Relaxed structures from a DFT study of these cases:
- HfCl4 adsorbed on a full inhibitor layer of butanethiol (bound by BuSH → C4H9S* + ½ H2; 5.7 per nm²) on bare Ru(0001)
- the reaction HfCl4 → HfCl3* + Cl* at a full inhibitor layer of butanethiol (bound by BuSH → C4H9S* + ½ H2; 5.7 per nm²) on bare Ru(0001)
- the reaction [C4H9S]* + HfCl4 → Cl* + [C4H9S]HfCl3 at a full inhibitor layer of butanethiol (bound by BuSH → C4H9S* + ½ H2; 5.7 per nm²) on bare Ru(0001)
- HfCl4 adsorbed on a full inhibitor layer of butanethiol (bound by BuSH → C4H9S* + ½ H2; 5.7 per nm²), less one molecule per cell, on bare Ru(0001)
- the reaction HfCl4 → HfCl3* + Cl* at a full inhibitor layer of butanethiol (bound by BuSH → C4H9S* + ½ H2; 5.7 per nm²), less one molecule per cell, on bare Ru(0001)
- the reaction [C4H9S]* + HfCl4 → Cl* + [C4H9S]HfCl3 at a full inhibitor layer of butanethiol (bound by BuSH → C4H9S* + ½ H2; 5.7 per nm²), less one molecule per cell, on bare Ru(0001)

They can include metastable forms and reference structures, such as a clean host or a free molecule. Learned potentials proposed many of the starting structures, and made any amorphous part.

A slab (C36Cl4H81HfRu100S9), relaxed in r2SCAN+rVV10 with the first 50 atoms held:
231
Lattice="13.485 0 0 -6.7425 11.6784 0 0 0 32.5" pbc="T T F"
Ru 0 1.557 6
Ru 2.697 1.557 6
Ru 5.394 1.557 6
Ru 8.091 1.557 6
Ru 10.788 1.557 6
Ru -1.349 3.893 6
Ru 1.348 3.893 6
Ru 4.045 3.893 6
Ru 6.742 3.893 6
Ru 9.439 3.893 6
Ru -2.697 6.229 6
Ru 0 6.229 6
Ru 2.697 6.229 6
Ru 5.394 6.229 6
Ru 8.091 6.229 6
Ru -4.046 8.564 6
Ru -1.349 8.564 6
Ru 1.348 8.564 6
Ru 4.045 8.564 6
Ru 6.742 8.564 6
Ru -5.394 10.9 6
Ru -2.697 10.9 6
Ru 0 10.9 6
Ru 2.697 10.9 6
Ru 5.394 10.9 6
Ru 1.348 0.779 8.126
Ru 4.045 0.779 8.126
Ru 6.742 0.779 8.126
Ru 9.439 0.779 8.126
Ru 12.136 0.779 8.126
Ru 0 3.114 8.126
Ru 2.697 3.114 8.126
Ru 5.394 3.114 8.126
Ru 8.091 3.114 8.126
Ru 10.788 3.114 8.126
Ru -1.349 5.45 8.126
Ru 1.348 5.45 8.126
Ru 4.045 5.45 8.126
Ru 6.742 5.45 8.126
Ru 9.439 5.45 8.126
Ru -2.697 7.786 8.126
Ru 0 7.786 8.126
Ru 2.697 7.786 8.126
Ru 5.394 7.786 8.126
Ru 8.091 7.786 8.126
Ru -4.046 10.121 8.126
Ru -1.349 10.121 8.126
Ru 1.348 10.121 8.126
Ru 4.045 10.121 8.126
Ru 6.742 10.121 8.126
Ru 5.388 1.557 10.237
Ru 8.087 1.552 10.238
Ru 10.784 1.559 10.238
Ru -1.358 3.895 10.248
Ru 1.356 3.884 10.25
Ru 6.735 3.899 10.244
Ru -2.702 6.234 10.231
Ru -0.008 6.222 10.231
Ru 8.09 6.23 10.242
Ru -4.051 8.569 10.24
Ru -1.347 8.558 10.242
Ru 1.354 8.556 10.248
Ru 4.051 8.564 10.234
Ru -2.707 10.901 10.24
Ru 0.002 10.904 10.244
Ru 2.701 10.9 10.23
Ru 0.009 1.554 10.258
Ru 2.69 1.568 10.25
Ru 4.041 3.893 10.256
Ru 9.444 3.896 10.252
Ru 2.697 6.23 10.257
Ru 5.4 6.24 10.251
Ru 6.737 8.571 10.268
Ru -5.392 10.903 10.265
Ru 5.398 10.9 10.257
Ru 1.351 0.784 12.345
Ru 4.052 0.774 12.293
Ru 6.771 0.774 12.313
Ru 9.433 0.768 12.292
Ru 12.128 0.781 12.314
Ru -0.006 3.136 12.317
Ru 5.398 3.096 12.313
Ru 10.776 3.113 12.318
Ru 8.072 3.15 12.297
Ru -1.337 5.439 12.303
Ru 4.047 5.424 12.315
Ru 9.411 5.434 12.324
Ru 1.333 5.477 12.296
Ru 6.752 5.464 12.282
Ru -2.68 7.746 12.308
Ru 0.006 7.795 12.317
Ru 2.701 7.771 12.32
Ru 5.429 7.77 12.347
Ru 8.086 7.775 12.319
Ru -4.019 10.12 12.327
Ru -1.338 10.116 12.301
Ru 1.34 10.132 12.312
Ru 4.043 10.116 12.31
Ru 6.747 10.174 12.35
Ru 2.686 3.146 12.353
S 5.364 1.498 14.046
S -4.027 8.487 14.02
S 4.026 8.572 14.012
S 0.02 9.319 14.044
S 10.656 1.566 14.064
S -0.16 4.611 14.118
S 3.596 4.292 14.294
S 8.514 4.399 14.26
S -5.878 11.316 14.321
H 6.24 4.659 15.119
H 7.11 6.204 15.121
H 2.062 5.981 15.214
H -0.121 1.615 15.313
H -2.202 4.263 15.31
H 8.669 1.404 15.378
C 7.196 5.138 15.352
H 3.521 1.717 15.508
C -0.066 0.572 15.631
C 9.72 1.26 15.644
C -1.191 4.498 15.644
C 2.845 5.335 15.62
H 12.402 0.174 15.675
C 4.512 1.283 15.668
H 4.396 0.202 15.786
H 9.89 0.198 15.84
C -4.493 8.223 15.782
H 7.917 8.413 15.805
C 3.851 8.859 15.822
H 3.692 5.959 15.928
H -1.598 6.583 15.874
C 0.19 9.121 15.862
H 5.806 9.714 15.941
H 3.258 9.774 15.906
H 9.172 7.158 15.961
H 1.047 8.461 16.01
H -0.434 11.134 16.136
H -0.794 3.654 16.214
H 3.267 8.025 16.213
H -0.71 8.593 16.183
H 1.29 10.913 16.276
H 5.723 8.032 16.422
H 1.397 4.037 16.539
C -1.128 5.777 16.451
C 5.201 8.992 16.497
H -3.918 10.153 16.504
C 0.328 10.468 16.545
H 9.896 3.164 16.596
H -0.081 6.065 16.594
H 5.242 3.018 16.682
H -2.687 8.917 16.727
H 6.29 1.617 16.839
C 5.239 1.931 16.826
C 10.141 2.121 16.812
C 2.365 4.488 16.786
C 7.613 4.898 16.795
C -3.765 9.103 16.775
H 1.676 0.805 16.867
H 11.225 2.07 16.942
H 3.059 3.653 16.938
H 8.658 5.207 16.924
C 0.657 0.409 16.958
H 7.59 3.822 17.005
H -5.976 11.019 17.183
H 6.79 6.712 17.576
H 5.705 5.338 17.695
H -2.888 5.573 17.68
C -1.802 5.62 17.814
C 6.754 5.642 17.808
H -0.128 2.169 17.916
H 1.68 6.196 17.911
H 8.365 1.727 17.962
C 5.061 9.416 17.96
H 4.447 10.323 18.004
C -0.057 1.094 18.121
C 9.453 1.691 18.104
H 3.503 1.789 18.086
C 2.275 5.289 18.081
C 0.184 10.394 18.064
H 12.399 0.724 18.182
C 4.575 1.57 18.151
H -1.516 4.655 18.25
C -4.283 8.843 18.189
H 8.113 8.977 18.196
H 4.653 0.489 18.301
H 9.695 0.643 18.318
H 3.281 5.635 18.345
H -1.654 7.716 18.347
H -0.803 9.987 18.306
H 3.552 7.906 18.388
H 1.255 8.532 18.392
H 6.04 9.7 18.36
H -4.112 7.792 18.45
H 2.252 9.981 18.529
H 0.201 11.412 18.467
C 1.264 9.567 18.742
C -1.439 6.737 18.781
C 4.451 8.33 18.833
H 0.673 4.164 19.016
H -0.374 6.711 19.022
H 5.156 7.518 19.014
H -3.807 10.799 18.976
H 9.615 3.615 19.083
H 5.043 3.387 19.233
C 1.69 4.496 19.24
C 7.222 5.422 19.24
C -3.654 9.75 19.235
C 5.175 2.307 19.338
C 9.85 2.567 19.284
H -2.578 9.58 19.312
H 1.67 1.211 19.432
H 6.248 2.113 19.419
H 2.29 3.604 19.441
H 8.234 5.811 19.38
C 0.633 0.87 19.459
H 10.925 2.499 19.474
H 7.24 4.359 19.491
H -1.995 6.661 19.718
H -6.1 11.486 19.719
H 4.132 8.726 19.802
H 1.138 9.548 19.827
H 6.575 5.923 19.963
H 9.332 2.274 20.199
H 1.655 5.087 20.157
H -4.084 9.584 20.223
H 0.126 1.407 20.264
H 4.71 2.003 20.279
Cl 4.17 11.345 21.023
Cl 6.906 8.708 21.386
Hf 4.937 9.548 22.255
Cl 3.322 7.91 22.458
Cl 5.399 10.32 24.371

A slab (C36H81Ru100S9), relaxed in r2SCAN+rVV10 with the first 50 atoms held:
226
Lattice="13.485 0 0 -6.7425 11.6784 0 0 0 27.5" pbc="T T F"
Ru 0 1.557 6
Ru 2.697 1.557 6
Ru 5.394 1.557 6
Ru 8.091 1.557 6
Ru 10.788 1.557 6
Ru -1.349 3.893 6
Ru 1.348 3.893 6
Ru 4.045 3.893 6
Ru 6.742 3.893 6
Ru 9.439 3.893 6
Ru -2.697 6.229 6
Ru 0 6.229 6
Ru 2.697 6.229 6
Ru 5.394 6.229 6
Ru 8.091 6.229 6
Ru -4.046 8.564 6
Ru -1.349 8.564 6
Ru 1.348 8.564 6
Ru 4.045 8.564 6
Ru 6.742 8.564 6
Ru -5.394 10.9 6
Ru -2.697 10.9 6
Ru 0 10.9 6
Ru 2.697 10.9 6
Ru 5.394 10.9 6
Ru 1.348 0.779 8.126
Ru 4.045 0.779 8.126
Ru 6.742 0.779 8.126
Ru 9.439 0.779 8.126
Ru 12.136 0.779 8.126
Ru 0 3.114 8.126
Ru 2.697 3.114 8.126
Ru 5.394 3.114 8.126
Ru 8.091 3.114 8.126
Ru 10.788 3.114 8.126
Ru -1.349 5.45 8.126
Ru 1.348 5.45 8.126
Ru 4.045 5.45 8.126
Ru 6.742 5.45 8.126
Ru 9.439 5.45 8.126
Ru -2.697 7.786 8.126
Ru 0 7.786 8.126
Ru 2.697 7.786 8.126
Ru 5.394 7.786 8.126
Ru 8.091 7.786 8.126
Ru -4.046 10.121 8.126
Ru -1.349 10.121 8.126
Ru 1.348 10.121 8.126
Ru 4.045 10.121 8.126
Ru 6.742 10.121 8.126
Ru 0.003 1.568 10.227
Ru 2.689 1.555 10.24
Ru 5.408 1.559 10.249
Ru 8.108 1.561 10.233
Ru 10.791 1.557 10.242
Ru 1.353 3.882 10.249
Ru 6.744 3.883 10.243
Ru -2.693 6.229 10.246
Ru -0.002 6.227 10.232
Ru 5.388 6.245 10.229
Ru 8.093 6.234 10.237
Ru -1.353 8.551 10.243
Ru 1.352 8.556 10.234
Ru 4.055 8.56 10.247
Ru -5.386 10.907 10.23
Ru 0.016 10.907 10.246
Ru 2.71 10.88 10.224
Ru -1.346 3.899 10.259
Ru 4.047 3.894 10.258
Ru 9.429 3.885 10.277
Ru 2.694 6.23 10.26
Ru -4.038 8.587 10.261
Ru 6.758 8.573 10.256
Ru -2.718 10.89 10.277
Ru 5.404 10.895 10.255
Ru 1.344 0.83 12.287
Ru 4.068 0.788 12.305
Ru 6.742 0.779 12.306
Ru 9.465 0.764 12.274
Ru 12.139 0.794 12.269
Ru 2.697 3.14 12.33
Ru 5.403 3.096 12.319
Ru 10.837 3.09 12.309
Ru 4.041 5.438 12.311
Ru -1.332 5.457 12.311
Ru 1.348 5.478 12.288
Ru 6.775 5.465 12.271
Ru 9.449 5.496 12.311
Ru -2.744 7.783 12.331
Ru 0.03 7.815 12.302
Ru 2.735 7.794 12.348
Ru 8.067 7.777 12.277
Ru -1.325 10.103 12.293
Ru 1.374 10.098 12.308
Ru 4.064 10.149 12.285
Ru 6.717 10.105 12.326
Ru -0.029 3.132 12.351
Ru 5.383 7.793 12.353
Ru 8.121 3.113 12.567
Ru -4.019 10.097 12.6
S 5.42 1.29 14.125
S 7.907 4.846 14.133
S 0.139 9.296 14.106
S -5.5 11.164 14.076
S 9.493 2.008 14.159
S 3.566 4.197 14.244
S -0.41 4.537 14.219
S 4.039 7.837 14.316
S -3.182 8.781 14.39
H 4.573 10.251 14.425
C 4.053 9.527 15.086
H 10.887 4.247 15.229
H 3.015 9.856 15.198
H 8.294 0.309 15.306
H 8.818 7.088 15.293
H 8.029 8.675 15.267
H 2.398 1.065 15.394
H 2.149 5.825 15.382
H 6.152 4.033 15.538
H -0.124 7.396 15.53
C -4.526 8.15 15.506
C 2.05 0.062 15.65
C 8.607 1.304 15.626
C -1.582 4.157 15.615
C 2.554 4.847 15.648
H 1.511 8.071 15.637
H -1.973 11.159 15.551
C 5.405 0.351 15.717
H 1.722 4.147 15.748
C 6.895 4.821 15.688
H 6.372 5.782 15.69
C 0.445 8.317 15.657
H 7.718 1.925 15.758
H -3.837 11.078 15.757
H -1.402 3.112 15.88
H -0.324 11.665 15.864
H 12.836 0.848 16.073
H 5.673 8.845 16.314
C 4.778 9.47 16.423
H -1.645 6.104 16.505
H 10.268 0.53 16.748
H 3.999 1.69 16.65
H 0.467 2.056 16.676
H 5.13 10.474 16.688
C -1.334 5.09 16.786
H 4.113 5.717 16.845
H -1.028 9.323 16.839
C 1.177 0.039 16.877
C 0.054 1.061 16.889
C 4.96 1.216 16.878
C 9.462 1.262 16.877
H 8.272 3.673 16.876
C 7.744 4.629 16.925
C 3.389 4.896 16.916
C 0.036 9.072 16.903
H 5.675 2.038 17.01
H 9.948 2.232 17.034
H 3.974 3.975 17.01
H -0.259 5.14 17.001
H 8.522 5.4 16.95
C -4.1 8.391 16.951
H 0.58 10.021 16.955
H -5.983 10.715 17.018
H -3.735 9.419 17.055
H -3.244 7.748 17.193
H 3.453 7.982 17.221
C 3.89 8.936 17.54
H 1.827 0.22 17.745
H 7.396 8.761 17.662
H 3.05 9.629 17.676
H 10.337 4.561 17.818
H 7.936 7.128 17.931
H 1.362 11.635 17.917
C -2.081 4.643 18.041
H 1.899 5.963 18.042
C 8.265 8.169 17.96
H -2.621 11.294 18.045
C 8.614 0.909 18.098
H -0.164 7.281 18.058
C 4.852 0.423 18.176
C 12.83 1.057 18.233
H 7.817 1.657 18.2
H 11.942 1.685 18.235
H 6.169 3.892 18.194
H 1.819 4.224 18.218
C 6.916 4.692 18.205
C 2.518 5.068 18.156
H 6.342 5.626 18.218
C 0.295 8.265 18.171
H -1.746 3.637 18.304
H 1.37 8.092 18.278
H -0.936 11.61 18.381
H 12.511 0.045 18.498
H 5.398 7.98 18.769
C 4.626 8.749 18.859
H 0.01 1.405 19.028
H -2.213 6.579 19.021
H 3.505 1.802 19.173
C -1.876 5.562 19.238
H 5.123 9.672 19.17
H 10.144 0.015 19.349
H -1.318 9.137 19.333
C 9.404 0.818 19.395
C 4.457 1.296 19.358
C 3.328 5.163 19.442
H 4.011 6.015 19.408
C -4.814 8.548 19.378
C -0.245 8.941 19.424
H -4.537 9.605 19.43
H 5.209 2.07 19.537
H 8.328 3.651 19.484
C 7.77 4.591 19.462
H 8.499 5.405 19.506
H -0.821 5.619 19.517
H 9.94 1.749 19.598
H 3.93 4.264 19.594
H 0.253 9.899 19.603
H -3.952 7.967 19.715
H 3.947 8.451 19.661
H -2.432 5.206 20.109
H 7.857 8.38 20.087
H 8.746 0.62 20.244
H 4.355 0.714 20.276
H 2.684 5.286 20.316
H -0.092 8.317 20.307
H 7.16 4.641 20.366

A slab (C36Cl4H81HfRu100S9), relaxed in r2SCAN+rVV10 with the first 50 atoms held:
231
Lattice="13.485 0 0 -6.7425 11.6784 0 0 0 32.5" pbc="T T F"
Ru 0 1.557 6
Ru 2.697 1.557 6
Ru 5.394 1.557 6
Ru 8.091 1.557 6
Ru 10.788 1.557 6
Ru -1.349 3.893 6
Ru 1.348 3.893 6
Ru 4.045 3.893 6
Ru 6.742 3.893 6
Ru 9.439 3.893 6
Ru -2.697 6.229 6
Ru 0 6.229 6
Ru 2.697 6.229 6
Ru 5.394 6.229 6
Ru 8.091 6.229 6
Ru -4.046 8.564 6
Ru -1.349 8.564 6
Ru 1.348 8.564 6
Ru 4.045 8.564 6
Ru 6.742 8.564 6
Ru -5.394 10.9 6
Ru -2.697 10.9 6
Ru 0 10.9 6
Ru 2.697 10.9 6
Ru 5.394 10.9 6
Ru 1.348 0.779 8.126
Ru 4.045 0.779 8.126
Ru 6.742 0.779 8.126
Ru 9.439 0.779 8.126
Ru 12.136 0.779 8.126
Ru 0 3.114 8.126
Ru 2.697 3.114 8.126
Ru 5.394 3.114 8.126
Ru 8.091 3.114 8.126
Ru 10.788 3.114 8.126
Ru -1.349 5.45 8.126
Ru 1.348 5.45 8.126
Ru 4.045 5.45 8.126
Ru 6.742 5.45 8.126
Ru 9.439 5.45 8.126
Ru -2.697 7.786 8.126
Ru 0 7.786 8.126
Ru 2.697 7.786 8.126
Ru 5.394 7.786 8.126
Ru 8.091 7.786 8.126
Ru -4.046 10.121 8.126
Ru -1.349 10.121 8.126
Ru 1.348 10.121 8.126
Ru 4.045 10.121 8.126
Ru 6.742 10.121 8.126
Ru 0.012 1.565 10.227
Ru 2.696 1.556 10.242
Ru 5.41 1.563 10.24
Ru 8.109 1.563 10.208
Ru 10.791 1.561 10.225
Ru -1.344 3.897 10.233
Ru 6.731 3.891 10.241
Ru -2.699 6.242 10.242
Ru 0.002 6.24 10.224
Ru 5.365 6.234 10.226
Ru 8.09 6.237 10.237
Ru 6.753 8.566 10.234
Ru -5.367 10.91 10.177
Ru 0.009 10.896 10.246
Ru 2.702 10.893 10.211
Ru 5.384 10.909 10.225
Ru 1.364 3.906 10.252
Ru 4.046 3.908 10.256
Ru 9.433 3.894 10.262
Ru 2.706 6.224 10.302
Ru -1.34 8.549 10.287
Ru 1.338 8.548 10.27
Ru -4.041 8.581 10.282
Ru 4.052 8.571 10.262
Ru -2.712 10.878 10.281
Ru 9.451 0.785 12.248
Ru -1.351 5.468 12.25
Ru 6.76 10.156 12.199
Ru 1.361 0.756 12.282
Ru 4.073 0.785 12.298
Ru 6.75 0.795 12.273
Ru 12.185 0.81 12.286
Ru 0.007 3.076 12.288
Ru 2.694 3.129 12.312
Ru 5.407 3.097 12.316
Ru 10.828 3.133 12.281
Ru 1.311 5.431 12.327
Ru 6.76 5.444 12.258
Ru 9.444 5.497 12.31
Ru -2.74 7.792 12.349
Ru 2.733 7.807 12.339
Ru 5.376 7.794 12.339
Ru 8.053 7.782 12.335
Ru -1.332 10.144 12.314
Ru 1.388 10.109 12.283
Ru 4.045 10.172 12.328
Ru 8.129 3.101 12.519
Ru 0.01 7.837 12.561
Ru -4.06 10.133 12.633
Ru 4.011 5.41 12.673
S 7.959 4.79 14.041
S 5.48 1.347 14.085
S 9.542 2.103 14.09
S -0.186 6.04 14.11
S 4.109 7.159 14.167
S 0.391 9.478 14.23
S -2.775 9.102 14.275
S -5.338 11.264 14.315
Cl -0.63 2.127 14.447
S 3.431 3.863 14.369
Hf 6.225 9.625 14.606
Cl 7.553 7.618 14.831
Cl 3.944 10.46 14.761
H -2.31 5.798 15.202
H 2.392 1.502 15.297
H -1.255 4.395 15.413
H 3.398 0.067 15.459
H 1.319 3.722 15.512
C -1.311 5.483 15.512
H 1.709 7.937 15.505
C 2.399 0.462 15.629
H 8.798 0.458 15.617
H 6.925 3.369 15.597
H 1.93 5.369 15.564
H 6.899 0.36 15.702
C 5.829 0.545 15.716
C 2.214 4.325 15.689
C 7.236 4.41 15.677
H 6.337 5.02 15.718
H -1.404 11.249 15.675
C 9.11 1.489 15.781
C 0.93 8.642 15.786
H -3.526 7.659 16.025
C -3.466 8.748 15.965
H -4.478 9.138 15.991
H 8.255 2.07 16.127
C 3.981 7.237 16.062
H 0.049 8.075 16.084
H 3.771 8.298 16.209
H 3.068 6.68 16.264
H 11.085 0.938 16.421
H 2.241 10.153 16.517
H 9.153 4.208 16.616
H 6.045 7.218 16.733
C 10.255 1.556 16.771
H 5.81 2.385 16.839
H 10.639 2.578 16.847
C 8.185 4.675 16.826
C 5.411 1.371 16.914
H 4.329 1.493 16.912
H 8.369 5.753 16.907
C -0.954 5.935 16.914
C 1.366 9.608 16.869
C 2.853 4.036 17.042
H 5.185 5.714 17.004
H 0.131 5.989 17.038
C 5.082 6.798 17.011
H 0.58 10.349 17.041
C 1.978 0.306 17.076
H 3.877 4.418 17.05
H -1.344 6.941 17.096
H -1.655 9.032 17.15
Cl 6.228 9.9 17.076
H -2.744 10.402 17.125
H -0.105 0.871 17.151
H 1.001 2.219 17.24
H 2.95 2.956 17.171
C -2.712 9.313 17.151
H -5.001 10.944 17.3
C 0.846 1.192 17.579
H 2.862 0.541 17.684
H -1.114 3.98 17.787
H -2.612 4.884 17.779
H 9.357 0.062 18.031
C -1.537 4.979 17.953
H 2.138 7.932 17.984
C 9.784 1.064 18.14
H 7.485 3.061 18.058
C 7.621 4.143 18.14
H 1.978 5.694 18.098
C 5.864 0.741 18.229
C 2.095 4.612 18.231
C 1.702 8.91 18.195
H 6.959 0.721 18.261
H 1.082 4.199 18.254
H 6.618 4.556 18.287
H -4.503 8.902 18.259
H -1.197 11.374 18.263
C 4.745 7.275 18.43
H 4.529 8.343 18.383
C -3.421 8.816 18.418
H 8.973 1.706 18.497
H -3.223 7.744 18.537
H -0.294 8.186 18.669
H 2.485 9.478 18.707
H 3.837 6.783 18.788
H 11.686 0.341 18.858
H 6.815 7.463 19.031
C 0.796 1.136 19.1
C 0.519 8.748 19.134
C 10.9 1.031 19.168
H 11.349 2.021 19.283
H 9.458 3.943 19.272
C 8.494 4.452 19.346
H 0.506 0.137 19.439
C 5.32 1.471 19.449
H 5.602 2.526 19.442
C -1.293 5.42 19.39
H 8.689 5.525 19.428
C 5.88 7.052 19.42
H 0.127 9.724 19.425
H 1.781 1.349 19.526
H 4.229 1.426 19.47
H 0.091 1.853 19.523
H 3.825 4.686 19.54
C 2.79 4.333 19.556
H -0.227 5.547 19.591
H 6.038 5.993 19.635
H -1.78 6.377 19.598
H -3.288 10.631 19.59
C -3.051 9.568 19.689
H 2.813 3.264 19.768
H -1.989 9.482 19.919
H 0.803 8.216 20.045
H 10.534 0.714 20.147
H -1.684 4.689 20.101
H 8.02 4.126 20.275
H 5.687 1.028 20.377
H 2.281 4.826 20.388
H 5.667 7.549 20.369
H -3.61 9.185 20.544

A slab (C36Cl4H81HfRu100S9), relaxed in r2SCAN+rVV10 with the first 50 atoms held:
231
Lattice="13.485 0 0 -6.7425 11.6784 0 0 0 32.5" pbc="T T F"
Ru 0 1.557 6
Ru 2.697 1.557 6
Ru 5.394 1.557 6
Ru 8.091 1.557 6
Ru 10.788 1.557 6
Ru -1.349 3.893 6
Ru 1.348 3.893 6
Ru 4.045 3.893 6
Ru 6.742 3.893 6
Ru 9.439 3.893 6
Ru -2.697 6.229 6
Ru 0 6.229 6
Ru 2.697 6.229 6
Ru 5.394 6.229 6
Ru 8.091 6.229 6
Ru -4.046 8.564 6
Ru -1.349 8.564 6
Ru 1.348 8.564 6
Ru 4.045 8.564 6
Ru 6.742 8.564 6
Ru -5.394 10.9 6
Ru -2.697 10.9 6
Ru 0 10.9 6
Ru 2.697 10.9 6
Ru 5.394 10.9 6
Ru 1.348 0.779 8.126
Ru 4.045 0.779 8.126
Ru 6.742 0.779 8.126
Ru 9.439 0.779 8.126
Ru 12.136 0.779 8.126
Ru 0 3.114 8.126
Ru 2.697 3.114 8.126
Ru 5.394 3.114 8.126
Ru 8.091 3.114 8.126
Ru 10.788 3.114 8.126
Ru -1.349 5.45 8.126
Ru 1.348 5.45 8.126
Ru 4.045 5.45 8.126
Ru 6.742 5.45 8.126
Ru 9.439 5.45 8.126
Ru -2.697 7.786 8.126
Ru 0 7.786 8.126
Ru 2.697 7.786 8.126
Ru 5.394 7.786 8.126
Ru 8.091 7.786 8.126
Ru -4.046 10.121 8.126
Ru -1.349 10.121 8.126
Ru 1.348 10.121 8.126
Ru 4.045 10.121 8.126
Ru 6.742 10.121 8.126
Ru 0.008 1.567 10.221
Ru 2.695 1.558 10.239
Ru 5.413 1.562 10.245
Ru 8.107 1.561 10.211
Ru 10.785 1.56 10.225
Ru -1.346 3.899 10.235
Ru 1.365 3.906 10.248
Ru 6.733 3.892 10.246
Ru -2.702 6.229 10.224
Ru 0.001 6.241 10.227
Ru 5.369 6.237 10.233
Ru 8.088 6.239 10.243
Ru 6.753 8.565 10.242
Ru -5.374 10.909 10.184
Ru 0.015 10.894 10.242
Ru 2.696 10.889 10.225
Ru 5.377 10.907 10.218
Ru 4.047 3.908 10.252
Ru 9.429 3.891 10.264
Ru 2.709 6.229 10.302
Ru -1.335 8.545 10.26
Ru 1.336 8.55 10.288
Ru -4.048 8.581 10.264
Ru 4.056 8.572 10.271
Ru -2.715 10.889 10.263
Ru 6.743 10.16 12.2
Ru 1.349 0.769 12.274
Ru 4.081 0.792 12.297
Ru 6.744 0.784 12.283
Ru 9.446 0.786 12.254
Ru 12.178 0.811 12.273
Ru 0.005 3.082 12.282
Ru 2.698 3.129 12.306
Ru 5.41 3.097 12.313
Ru 10.824 3.129 12.281
Ru 1.32 5.425 12.324
Ru -1.355 5.471 12.257
Ru 6.761 5.452 12.27
Ru 9.448 5.488 12.306
Ru -2.718 7.79 12.296
Ru -1.359 10.122 12.3
Ru 1.359 10.102 12.32
Ru 4.049 10.175 12.335
Ru 2.743 7.811 12.351
Ru 5.395 7.789 12.368
Ru 8.077 7.782 12.355
Ru 8.126 3.1 12.521
Ru 0.021 7.823 12.596
Ru -4.116 10.169 12.581
Ru 4.022 5.418 12.657
S 5.489 1.297 14.121
S 9.507 2.08 14.124
S 7.962 4.797 14.05
S -0.142 5.984 14.105
S -2.672 9.201 14.056
S 4.168 7.137 14.189
S 3.497 3.856 14.332
S 0.494 9.359 14.336
S -5.35 11.316 14.326
Cl -0.672 2.129 14.412
Hf 6.367 9.53 14.619
Cl 4.105 10.48 14.779
Cl 7.923 7.695 14.935
H 2.37 1.582 15.239
H -2.146 5.688 15.378
H 3.347 0.151 15.527
H 8.826 0.279 15.508
H 1.397 3.822 15.505
H -1.053 4.313 15.499
C 2.349 0.565 15.632
H 7.053 3.251 15.573
C -1.115 5.401 15.591
H 2.146 5.413 15.613
H 2.47 8.911 15.597
H -1.52 11.133 15.626
H 6.841 0.102 15.666
C 5.793 0.381 15.702
C 2.339 4.345 15.692
C 7.318 4.301 15.693
H -3.054 7.497 15.653
H 1.3 7.582 15.722
C 9.06 1.315 15.755
H 6.393 4.861 15.792
C -2.614 8.488 15.754
C 1.429 8.666 15.752
H -1.537 8.386 15.902
H 8.156 1.807 16.111
C 4.174 7.227 16.095
H 4.118 8.305 16.245
H 11.103 1.012 16.358
H 3.203 6.811 16.36
H 9.286 4.191 16.541
H -4.339 9.4 16.621
H 6.242 7.02 16.7
C 10.172 1.39 16.786
C 8.293 4.558 16.824
C 5.454 1.183 16.941
H 4.396 1.439 16.935
H 5.981 2.14 16.929
C -0.633 5.872 16.944
C -3.282 9.27 16.857
H -2.846 10.267 16.946
H 0.798 2.379 17.032
C 2.991 3.942 17.01
H 4.051 4.207 16.976
H 5.259 5.594 17.008
H 8.393 5.639 16.977
H 0.436 5.686 17.044
C 5.253 6.682 17.007
C 0.916 9.269 17.048
H 1.067 10.352 17.021
C 1.876 0.505 17.072
H -0.225 0.965 17.063
H 10.357 2.429 17.078
H 2.972 2.855 17.096
H -0.775 6.949 17.059
H -0.166 9.127 17.14
Cl 6.338 9.857 17.089
H -5.083 11.159 17.366
C 0.698 1.382 17.47
H 2.736 0.8 17.69
H 2.915 11.194 17.68
H -2.463 5.283 17.896
C 9.792 0.552 18.006
H 7.803 2.805 17.973
H -1.204 4.066 17.963
C 7.836 3.889 18.119
C -1.388 5.144 18.055
H 2.285 5.632 18.141
H -3.572 7.536 18.097
C 5.806 0.426 18.219
C -3.155 8.546 18.196
H 2.682 8.869 18.21
H -1.375 11.101 18.189
H 6.887 0.271 18.251
H 6.805 4.192 18.331
C 2.366 4.546 18.26
H 1.467 7.609 18.297
C 1.603 8.697 18.282
H 8.822 0.889 18.389
H 1.344 4.173 18.377
C 4.981 7.182 18.434
H 4.826 8.261 18.398
H -2.093 8.416 18.437
H 11.767 0.173 18.779
H 4.055 6.741 18.813
C 0.616 1.478 18.987
H 7.065 7.304 18.988
C 10.821 0.591 19.121
H -4.92 9.408 19.107
H 9.737 3.81 19.151
H -0.192 2.132 19.319
C 8.731 4.204 19.308
C -3.856 9.288 19.326
H 0.451 0.492 19.43
H 1.55 1.868 19.4
H 4.2 4.589 19.418
C 6.133 6.891 19.384
C 5.351 1.141 19.482
H 4.261 1.209 19.519
H 11 1.614 19.46
H 5.747 2.159 19.526
C 3.17 4.238 19.516
H 8.816 5.282 19.466
C -1.016 5.623 19.452
H 6.278 5.82 19.538
H -3.433 10.287 19.461
H -1.24 6.685 19.575
C 1.075 9.294 19.579
H 1.263 10.37 19.621
H 3.21 3.165 19.705
H 0.049 5.486 19.651
H -0.005 9.145 19.671
H 10.489 0.007 19.983
H 8.34 3.76 20.227
H -1.571 5.077 20.219
H -3.761 8.753 20.273
H 5.68 0.612 20.378
H 2.736 4.715 20.397
H 5.957 7.343 20.362
H 1.551 8.839 20.45
